Relaxed structures: Fm-3m Au(110) on P-3m1 CaMg2Bi2(0001)

8 cells of Au(110) on 5 of CaMg2Bi2(0001), with [001] along [1-100]; the film is strained by +1.8% and −0.3% in the plane and −0.9% along its normal. The learned potential PET-MAD placed the film on the substrate, for up to three pairs of terminations. DFT then relaxed up to 6 Å on each side of the interface, with the rest of the substrate held and the rest of the film rigid, and the same atoms of each slab alone.

The interface (Au64Bi30Ca15Mg30), relaxed in r2SCAN+rVV10:
139
Lattice="0 8.1997 0 -11.8353 -4.0998 0 0 0 46.08" pbc="T T F"
Mg -9.469 -2.73 6.914
Mg -7.102 1.37 6.914
Mg -2.368 1.37 6.914
Mg -4.735 5.47 6.914
Mg -0.001 5.47 6.914
Bi -7.1 -1.364 7.533
Bi -9.467 2.736 7.533
Bi -4.733 2.736 7.533
Bi 0.001 2.736 7.533
Bi -2.366 6.836 7.533
Ca -11.83 -4.098 9.502
Ca -9.463 0.002 9.502
Ca -4.729 0.002 9.502
Ca -7.096 4.101 9.502
Ca -2.362 4.101 9.502
Bi -9.468 -2.733 11.362
Bi -7.101 1.367 11.362
Bi -2.367 1.367 11.362
Bi -4.734 5.467 11.362
Bi 0 5.466 11.362
Mg -7.101 -1.367 12.355
Mg -9.468 2.733 12.355
Mg -4.734 2.733 12.355
Mg 0 2.733 12.355
Mg -2.367 6.833 12.355
Mg -9.468 -2.733 14.324
Mg -7.101 1.367 14.324
Mg -2.367 1.367 14.324
Mg -4.734 5.467 14.324
Mg 0 5.466 14.324
Bi -7.101 -1.367 15.317
Bi -9.468 2.733 15.317
Bi -4.734 2.733 15.317
Bi 0 2.733 15.317
Bi -2.367 6.833 15.317
Ca -9.468 0 17.165
Ca -4.734 0 17.165
Ca 0 0 17.165
Ca -7.101 4.1 17.165
Ca -2.367 4.1 17.165
Bi -9.468 -2.733 19.012
Bi -7.101 1.367 19.012
Bi -2.367 1.367 19.012
Bi -4.734 5.467 19.012
Bi 0 5.466 19.012
Mg -7.101 -1.367 20.006
Mg -9.468 2.733 20.006
Mg -4.734 2.733 20.006
Mg 0 2.733 20.006
Mg -2.367 6.833 20.006
Mg -9.468 -2.733 21.975
Mg -7.101 1.367 21.975
Mg -2.367 1.367 21.975
Mg -4.734 5.467 21.975
Mg 0 5.466 21.975
Bi -7.116 -1.358 22.965
Bi -9.495 2.733 22.978
Bi -4.721 2.742 22.966
Bi 0 2.715 22.973
Bi -2.341 6.833 22.979
Ca -4.703 0.018 24.747
Ca -7.139 4.118 24.748
Ca -9.556 0.006 24.821
Ca -2.282 4.105 24.82
Ca 0 0.058 24.932
Bi -7.137 1.361 26.369
Bi -4.708 5.46 26.36
Bi -9.317 -2.636 26.692
Bi -2.525 1.458 26.683
Bi -0.009 5.553 26.755
Mg -6.73 -1.195 27.8
Mg -9.246 2.841 27.806
Mg -0.013 2.798 27.828
Mg -5.099 2.904 27.791
Mg -2.613 6.941 27.809
Au -10.405 0.846 29.228
Au -7.351 1.075 29.177
Au -1.457 4.944 29.227
Au -4.517 5.185 29.174
Au -10.372 -3.184 29.266
Au -4.373 0.785 29.252
Au -1.5 0.926 29.27
Au -7.497 4.892 29.25
Au -8.85 -1.068 30.541
Au -6.013 -1.089 30.577
Au -8.955 2.896 30.626
Au -0.014 2.911 30.646
Au -5.852 3.009 30.557
Au -3.018 3.042 30.552
Au -2.911 6.993 30.627
Au -0.017 7.105 30.621
Au -10.344 -3.183 32.106
Au -10.378 0.864 32.09
Au -4.449 0.905 32.082
Au -1.523 0.903 32.103
Au -7.394 0.95 32.07
Au -7.416 4.995 32.077
Au -4.48 5.045 32.073
Au -1.482 4.981 32.096
Au -8.874 -1.148 33.488
Au -5.934 -1.14 33.502
Au -8.888 2.948 33.511
Au -0.018 2.939 33.523
Au -5.93 2.96 33.49
Au -2.984 2.951 33.49
Au -2.982 7.048 33.509
Au -0.01 7.033 33.502
Au -10.371 -3.203 34.958
Au -10.371 0.897 34.958
Au -7.412 0.897 34.958
Au -4.454 0.897 34.958
Au -1.495 0.897 34.958
Au -7.412 4.997 34.958
Au -4.454 4.997 34.958
Au -1.495 4.997 34.958
Au -8.889 -1.155 36.355
Au -5.931 -1.156 36.355
Au -8.889 2.944 36.355
Au -5.931 2.944 36.355
Au -2.972 2.944 36.355
Au -0.013 2.944 36.355
Au -2.972 7.044 36.355
Au -0.013 7.044 36.355
Au -10.37 -3.208 37.933
Au -10.37 0.892 37.933
Au -7.411 0.892 37.933
Au -4.452 0.892 37.933
Au -1.493 0.892 37.933
Au -7.411 4.992 37.933
Au -4.452 4.992 37.933
Au -1.493 4.992 37.933
Au -8.889 -1.158 39.171
Au -5.93 -1.158 39.171
Au -8.889 2.942 39.171
Au -5.93 2.942 39.171
Au -2.972 2.942 39.171
Au -0.013 2.942 39.171
Au -2.972 7.042 39.171
Au -0.013 7.042 39.171

The strained slab of Fm-3m Au(110) alone (Au64), relaxed in r2SCAN+rVV10:
64
Lattice="0 8.1997 0 -11.8353 -4.0998 0 0 0 23.04" pbc="T T F"
Au -10.377 -3.186 6.589
Au -10.378 0.916 6.588
Au -7.418 0.917 6.587
Au -4.458 0.916 6.587
Au -1.498 0.914 6.588
Au -7.419 5.013 6.589
Au -4.458 5.014 6.589
Au -1.499 5.016 6.589
Au -8.897 -1.135 7.82
Au -5.94 -1.135 7.818
Au -8.898 2.964 7.824
Au -5.938 2.965 7.824
Au -2.979 2.964 7.823
Au -0.02 2.965 7.824
Au -2.981 7.065 7.821
Au -0.022 7.064 7.828
Au -10.378 -3.186 9.395
Au -10.38 0.913 9.394
Au -7.421 0.914 9.393
Au -4.463 0.911 9.393
Au -1.504 0.914 9.394
Au -7.42 5.014 9.394
Au -4.464 5.014 9.394
Au -1.506 5.013 9.394
Au -8.901 -1.136 10.771
Au -5.944 -1.137 10.771
Au -8.901 2.963 10.772
Au -5.942 2.962 10.772
Au -2.985 2.962 10.772
Au -0.025 2.963 10.772
Au -2.985 7.063 10.772
Au -0.026 7.063 10.772
Au -10.382 -3.187 12.258
Au -10.382 0.913 12.258
Au -7.423 0.913 12.258
Au -4.464 0.913 12.258
Au -1.505 0.913 12.258
Au -7.423 5.013 12.258
Au -4.464 5.013 12.258
Au -1.505 5.013 12.258
Au -8.9 -1.139 13.656
Au -5.941 -1.139 13.656
Au -8.9 2.96 13.656
Au -5.941 2.96 13.656
Au -2.982 2.96 13.656
Au -0.024 2.96 13.656
Au -2.982 7.06 13.656
Au -0.024 7.06 13.656
Au -10.38 -3.192 15.233
Au -10.38 0.908 15.233
Au -7.421 0.908 15.233
Au -4.462 0.908 15.233
Au -1.504 0.908 15.233
Au -7.421 5.008 15.233
Au -4.462 5.008 15.233
Au -1.504 5.008 15.233
Au -8.9 -1.142 16.472
Au -5.941 -1.142 16.472
Au -8.9 2.958 16.472
Au -5.941 2.958 16.472
Au -2.982 2.958 16.472
Au -0.023 2.958 16.472
Au -2.982 7.058 16.472
Au -0.023 7.058 16.472
